Relaxed structures: Pnnm CuSe2(010) on Cmc21 Si2N2O(110)

4 cells of CuSe2(010) on 3 of Si2N2O(110), with [100] along [1-10]; the film is strained by +4.2% and −2.7% in the plane and −0.9% along its normal. The learned potential PET-MAD placed the film on the substrate, for up to three pairs of terminations. DFT then relaxed up to 6 Å on each side of the interface, with the rest of the substrate held and the rest of the film rigid, and the same atoms of each slab alone.

The interface (16 Cu, 48 N, 24 O, 32 Se and 48 Si atoms), relaxed in r2SCAN+rVV10:
168
Lattice="0 5.2174 0 -14.5465 0 0 0 0 43.2" pbc="T T F"
N -13.819 2.259 6.591
N -8.97 2.259 6.591
N -4.121 2.259 6.591
Si -12.316 2.621 7.007
Si -7.467 2.621 7.007
Si -2.618 2.621 7.007
O -11.732 4.103 7.117
O -6.883 4.103 7.117
O -2.034 4.103 7.117
N -11.366 1.462 7.749
N -6.517 1.462 7.749
N -1.668 1.462 7.749
Si -14.519 1.683 7.991
Si -9.67 1.683 7.991
Si -4.821 1.683 7.991
Si -12.12 0.007 8.27
Si -7.272 0.007 8.27
Si -2.423 0.007 8.27
N -13.802 0.19 8.558
N -8.953 0.19 8.558
N -4.104 0.19 8.558
O -14.326 2.77 9.225
O -9.477 2.77 9.225
O -4.628 2.77 9.225
Si -9.701 4.314 9.676
Si -4.852 4.314 9.676
Si -0.003 4.314 9.676
N -11.379 4.71 9.734
N -6.53 4.71 9.734
N -1.681 4.71 9.734
N -13.799 4.506 11.215
N -8.95 4.506 11.215
N -4.102 4.506 11.215
Si -12.126 4.879 11.278
Si -7.277 4.879 11.278
Si -2.429 4.879 11.278
O -11.867 1.174 11.809
O -7.019 1.174 11.809
O -2.17 1.174 11.809
N -11.373 3.775 12.369
N -6.524 3.775 12.369
N -1.675 3.775 12.369
Si -9.699 4.005 12.685
Si -4.85 4.005 12.685
Si -0.001 4.005 12.685
Si -12.123 2.328 12.923
Si -7.274 2.328 12.923
Si -2.425 2.328 12.923
N -13.797 2.558 13.239
N -8.948 2.558 13.239
N -4.1 2.558 13.239
O -14.292 5.16 13.8
O -9.443 5.16 13.8
O -4.594 5.16 13.8
Si -9.699 1.455 14.335
Si -4.85 1.455 14.335
Si -0.001 1.455 14.335
N -11.373 1.84 14.4
N -6.524 1.84 14.4
N -1.675 1.84 14.4
N -13.797 1.605 15.877
N -8.948 1.605 15.877
N -4.1 1.605 15.877
Si -12.123 1.991 15.942
Si -7.274 1.991 15.942
Si -2.425 1.991 15.942
O -11.867 3.503 16.477
O -7.019 3.503 16.477
O -2.17 3.503 16.477
N -11.373 0.887 17.038
N -6.524 0.887 17.038
N -1.675 0.887 17.038
Si -9.699 1.118 17.354
Si -4.85 1.118 17.354
Si -0.001 1.118 17.354
Si -12.123 4.658 17.591
Si -7.274 4.658 17.591
Si -2.425 4.658 17.591
N -13.797 4.888 17.907
N -8.948 4.888 17.907
N -4.1 4.888 17.907
O -14.292 2.272 18.468
O -9.443 2.272 18.468
O -4.594 2.272 18.468
Si -14.544 3.779 19.01
Si -9.709 3.788 18.996
Si -4.84 3.781 18.997
N -11.376 4.186 19.083
N -6.517 4.164 19.061
N -1.671 4.165 19.064
N -4.09 3.923 20.54
N -8.939 3.97 20.534
N -13.794 3.9 20.559
Si -12.131 4.343 20.639
Si -7.263 4.34 20.589
Si -2.417 4.364 20.602
O -2.286 0.711 21.009
O -6.952 0.63 21.12
O -11.927 0.645 21.176
N -11.358 3.238 21.731
N -6.507 3.252 21.702
N -1.678 3.274 21.728
Si -9.688 3.453 21.998
Si -4.832 3.451 22.001
Si -14.537 3.424 22.051
Si -7.227 1.797 22.205
Si -2.412 1.778 22.258
Si -12.081 1.769 22.378
N -8.883 2.009 22.499
N -4.124 2.014 22.606
N -13.771 2.01 22.702
O -14.179 4.591 23.136
O -9.306 4.582 23.136
O -4.581 4.583 23.143
Si -9.707 0.898 23.491
Si -0.164 0.849 23.56
N -1.743 1.208 23.65
Si -4.802 0.875 23.655
N -6.493 1.293 23.729
N -11.242 1.349 23.772
Se -7.6 0.736 25.092
Se -3.907 0.325 25.761
Se -14.437 0.178 25.901
Se -10.899 4.97 26.082
Cu -1.792 3.913 26.677
Cu -5.42 3.912 26.809
Se -7.288 2.421 26.85
Cu -12.741 3.687 26.862
Se -3.614 2.313 27.087
Cu -9.306 3.552 27.051
Se -11.047 1.843 27.244
Se -0.054 2.179 27.168
Se -1.943 4.844 28.932
Se -9.117 4.851 29.046
Se -5.588 4.919 28.951
Se -12.829 4.734 29.067
Cu -0.104 1.247 29.632
Cu -3.729 1.333 29.562
Cu -11.001 1.211 29.708
Cu -7.339 1.285 29.793
Se -5.55 2.949 30.311
Se -1.921 2.916 30.314
Se -12.826 2.833 30.428
Se -9.135 2.906 30.392
Se -10.991 0.277 32.043
Se -7.354 0.277 32.043
Se -3.718 0.277 32.043
Se -0.081 0.277 32.043
Cu -12.812 3.856 32.791
Cu -9.176 3.856 32.791
Cu -5.539 3.856 32.791
Cu -1.903 3.856 32.791
Se -10.994 2.188 33.402
Se -7.357 2.188 33.402
Se -3.72 2.188 33.402
Se -0.084 2.188 33.402
Se -12.812 4.71 35.31
Se -9.175 4.71 35.31
Se -5.539 4.71 35.31
Se -1.902 4.71 35.31
Cu -10.997 1.264 35.647
Cu -7.36 1.264 35.647
Cu -3.724 1.264 35.647
Cu -0.087 1.264 35.647
Se -12.816 2.707 36.576
Se -9.179 2.707 36.576
Se -5.543 2.707 36.576
Se -1.906 2.707 36.576

The strained slab of Pnnm CuSe2(010) alone (16 Cu and 32 Se atoms), relaxed in r2SCAN+rVV10:
48
Lattice="0 5.2174 0 -14.5465 0 0 0 0 24" pbc="T T F"
Se -10.946 0.075 6.668
Se -7.311 0.074 6.669
Se -3.674 0.076 6.668
Se -0.037 0.078 6.668
Cu -12.765 3.863 7.575
Cu -9.129 3.86 7.576
Cu -5.492 3.862 7.576
Cu -1.855 3.863 7.575
Se -10.946 2.097 7.939
Se -7.309 2.096 7.939
Se -3.673 2.098 7.939
Se -0.036 2.101 7.936
Se -12.763 4.8 9.828
Se -9.127 4.799 9.828
Se -5.489 4.799 9.828
Se -1.853 4.801 9.828
Cu -10.944 1.25 10.456
Cu -7.308 1.249 10.456
Cu -0.035 1.249 10.459
Cu -3.671 1.25 10.456
Se -12.763 2.883 11.179
Se -9.126 2.882 11.18
Se -5.489 2.882 11.18
Se -1.852 2.884 11.179
Se -10.941 0.271 12.842
Se -7.305 0.271 12.842
Se -3.668 0.271 12.842
Se -0.031 0.271 12.842
Cu -12.763 3.851 13.59
Cu -9.126 3.851 13.59
Cu -5.489 3.851 13.59
Cu -1.853 3.851 13.59
Se -10.944 2.183 14.201
Se -7.307 2.183 14.201
Se -3.671 2.183 14.201
Se -0.034 2.183 14.201
Se -12.762 4.705 16.11
Se -9.126 4.705 16.11
Se -5.489 4.705 16.11
Se -1.852 4.705 16.11
Cu -10.947 1.259 16.447
Cu -7.31 1.259 16.447
Cu -3.674 1.259 16.447
Cu -0.037 1.259 16.447
Se -12.766 2.701 17.376
Se -9.129 2.701 17.376
Se -5.493 2.701 17.376
Se -1.856 2.701 17.376
